Relaxed structures: C2/m AlWO4(20-1) on P42/mnm TiO2(110)

1 cell of AlWO4(20-1) on 2 of TiO2(110), with [010] along [001]; the film is strained by +3.6% and +3.0% in the plane and −1.6% along its normal. The learned potential PET-MAD placed the film on the substrate, for up to three pairs of terminations. DFT then relaxed up to 6 Å on each side of the interface, with the rest of the substrate held and the rest of the film rigid, and the same atoms of each slab alone.

The interface (14 Al, 104 O, 24 Ti and 14 W atoms), relaxed in r2SCAN+rVV10:
156
Lattice="-5.9148 0 0 -2.9574 -6.4877 0 0 0 56" pbc="T T F"
O -5.905 -0.003 7.23
O -2.947 -0.003 7.23
Ti -7.375 -6.484 8.292
Ti -4.418 -6.484 8.292
O -7.389 -4.462 8.358
O -4.431 -4.462 8.358
O -4.43 -2.027 8.364
O -1.473 -2.027 8.364
Ti -5.911 -3.243 8.685
Ti -2.954 -3.243 8.685
O -5.915 -6.485 9.768
O -2.957 -6.485 9.768
O -5.915 -3.245 10.482
O -2.957 -3.245 10.482
Ti -5.903 -0.001 11.62
Ti -2.946 -0.001 11.62
O -7.394 -5.19 11.729
O -4.436 -5.19 11.729
O -4.437 -1.301 11.729
O -1.48 -1.301 11.729
Ti -4.437 -3.245 11.841
Ti -1.479 -3.245 11.841
O -5.915 -3.244 13.017
O -2.957 -3.244 13.017
O -2.957 0 13.721
O 0 0 13.721
O -7.394 -4.514 14.991
O -4.436 -4.514 14.991
Ti -5.915 -3.244 14.991
Ti -2.957 -3.244 14.991
O -4.436 -1.974 14.991
O -1.479 -1.974 14.991
Ti -4.436 0 14.991
Ti -1.479 0 14.991
O -2.957 0 16.261
O 0 0 16.261
O -5.915 -3.244 16.965
O -2.957 -3.244 16.965
O -7.394 -5.218 18.234
O -4.436 -5.218 18.234
Ti -4.436 -3.244 18.234
Ti -1.479 -3.244 18.234
O -4.436 -1.27 18.234
O -1.479 -1.27 18.234
Ti -2.957 0 18.234
Ti 0 0 18.234
O -5.915 -3.244 19.504
O -2.957 -3.244 19.504
O -2.957 0 20.209
O 0 0 20.209
Ti -1.459 -0.002 21.426
O -7.391 -4.514 21.489
O -4.438 -4.515 21.485
Ti -2.918 -3.255 21.505
Ti -5.878 -3.237 21.503
O -4.437 -1.973 21.486
O -1.479 -1.974 21.486
Ti -4.384 -0.004 21.485
O -2.958 -6.486 22.708
O -2.957 -0.002 22.741
O -5.911 -3.235 23.484
O -2.961 -3.249 23.475
Ti -8.822 -6.477 24.583
O -7.382 -5.219 24.717
O -4.435 -5.222 24.719
Ti -4.377 -3.242 24.743
O -4.43 -1.263 24.719
O -1.472 -1.264 24.72
Ti -2.906 -0.011 24.742
Ti -7.317 -3.247 24.812
O -2.954 -3.231 26.034
O -5.919 -3.257 26.062
O -2.959 -6.473 26.568
O -2.958 -0.007 26.746
Al -2.957 -3.202 27.866
W -7.522 -6.483 28.002
W -4.304 -6.484 28.003
O -7.417 -4.556 27.965
O -4.412 -4.556 27.964
Al -5.911 -3.273 27.981
O -4.471 -1.924 27.958
O -1.442 -1.923 27.961
O -5.914 -6.471 29.25
O -5.913 -0.018 29.455
O -2.956 -3.213 29.722
O -5.914 -3.255 29.907
Al -5.913 -6.442 31.093
O -7.424 -5.164 31.188
O -4.401 -5.164 31.187
W -4.305 -3.236 31.182
W -1.606 -3.236 31.182
O -4.399 -1.306 31.197
O -1.512 -1.306 31.197
Al -5.913 -0.03 31.307
O -5.914 -3.206 32.447
O -2.955 -3.278 32.656
O -5.913 -6.435 32.941
O -5.913 -0.02 33.148
Al -5.912 -3.182 34.303
W -7.258 -6.479 34.41
W -4.567 -6.479 34.409
O -7.334 -4.549 34.417
O -4.489 -4.546 34.417
O -4.379 -1.919 34.404
O -1.535 -1.918 34.403
Al -2.956 -3.29 34.517
O -2.956 -6.446 35.671
O -2.955 -0.03 35.88
O -5.913 -3.187 36.165
O -2.955 -3.26 36.372
Al -2.954 -6.422 37.528
O -7.337 -5.159 37.628
O -4.492 -5.158 37.627
W -7.258 -3.232 37.634
W -4.567 -3.232 37.633
O -4.489 -1.299 37.641
O -1.419 -1.301 37.642
Al -2.956 -0.043 37.741
O -2.956 -3.199 38.895
O -5.913 -3.271 39.104
O -2.956 -6.427 39.389
O -2.956 -0.013 39.596
Al -2.954 -3.174 40.752
W -7.524 -6.472 40.858
W -4.3 -6.472 40.858
O -7.447 -4.539 40.865
O -4.376 -4.541 40.866
O -4.492 -1.911 40.851
O -1.422 -1.911 40.852
Al -5.914 -3.283 40.965
O -5.914 -6.439 42.119
O -5.913 -0.023 42.328
O -2.956 -3.18 42.613
O -5.913 -3.253 42.82
Al -5.914 -6.424 44.014
O -7.431 -5.159 44.117
O -4.396 -5.16 44.116
W -4.295 -3.223 44.063
W -1.615 -3.222 44.063
O -4.382 -1.286 44.126
O -1.529 -1.285 44.127
Al -5.914 -0.024 44.207
O -5.912 -3.198 45.339
O -2.958 -3.253 45.529
O -5.913 -6.427 45.993
O -2.958 -6.483 46.099
Al -5.913 -3.166 47.125
Al -2.956 -3.222 47.295
W -7.299 -6.439 47.432
W -4.523 -6.438 47.439
O -7.355 -4.435 47.479
O -4.472 -4.43 47.483
O -4.414 -1.973 47.466
O -1.498 -1.979 47.467
O -2.957 -6.414 48.517
O -2.952 -0.035 48.769

The strained slab of C2/m AlWO4(20-1) alone (14 Al, 56 O and 14 W atoms), relaxed in r2SCAN+rVV10:
84
Lattice="-5.9148 0 0 -2.9574 -6.4877 0 0 0 35.84" pbc="T T F"
O -2.951 -6.215 6.824
O -2.95 -0.183 7.037
O -7.39 -4.539 8.15
O -4.426 -4.539 8.15
O -4.476 -2.085 8.093
O -1.425 -2.085 8.092
W -4.547 -0.144 8.14
W -1.354 -0.144 8.14
Al -2.951 -3.373 8.265
Al -5.908 -3.424 8.447
O -5.908 -6.471 9.482
O -5.908 -0.022 9.61
O -2.951 -3.204 10.04
O -5.908 -3.256 10.245
Al -5.908 -6.429 11.332
O -7.427 -5.157 11.451
O -4.389 -5.156 11.451
W -4.297 -3.225 11.496
W -1.605 -3.225 11.496
O -4.404 -1.298 11.46
O -1.498 -1.298 11.459
Al -5.908 -0.008 11.532
O -5.909 -3.199 12.732
O -2.95 -3.271 12.94
O -5.908 -6.428 13.225
O -5.908 -0.013 13.432
Al -5.907 -3.175 14.588
W -7.253 -6.472 14.695
W -4.562 -6.473 14.694
O -7.329 -4.542 14.702
O -4.485 -4.54 14.701
O -4.374 -1.912 14.688
O -1.53 -1.911 14.687
Al -2.951 -3.284 14.801
O -2.951 -6.439 15.956
O -2.95 -0.024 16.164
O -5.908 -3.18 16.449
O -2.951 -3.253 16.656
Al -2.95 -6.415 17.812
O -7.332 -5.152 17.912
O -4.487 -5.151 17.911
W -7.253 -3.225 17.919
W -4.562 -3.225 17.918
O -4.485 -1.292 17.925
O -1.414 -1.294 17.926
Al -2.951 -0.036 18.025
O -2.951 -3.192 19.18
O -5.908 -3.264 19.389
O -2.951 -6.42 19.673
O -2.951 -0.006 19.881
Al -2.95 -3.168 21.036
W -7.519 -6.465 21.142
W -4.295 -6.465 21.143
O -7.442 -4.532 21.149
O -4.487 -1.904 21.136
O -1.417 -1.905 21.136
O -4.371 -4.535 21.15
Al -5.909 -3.276 21.249
O -5.909 -6.432 22.404
O -5.908 -0.017 22.613
O -2.951 -3.173 22.897
O -5.908 -3.246 23.105
Al -5.909 -6.417 24.299
W -4.29 -3.217 24.348
W -1.61 -3.216 24.347
O -7.426 -5.152 24.402
O -4.391 -5.154 24.401
O -4.377 -1.279 24.41
O -1.524 -1.278 24.411
Al -5.909 -0.017 24.491
O -5.907 -3.192 25.623
O -2.953 -3.246 25.813
O -5.908 -6.421 26.277
O -2.953 -6.477 26.383
Al -5.908 -3.159 27.41
Al -2.951 -3.215 27.579
W -7.294 -6.433 27.716
W -4.518 -6.431 27.724
O -7.351 -4.429 27.763
O -4.467 -4.423 27.767
O -4.41 -1.967 27.75
O -1.493 -1.972 27.752
O -2.952 -6.408 28.801
O -2.947 -0.028 29.053
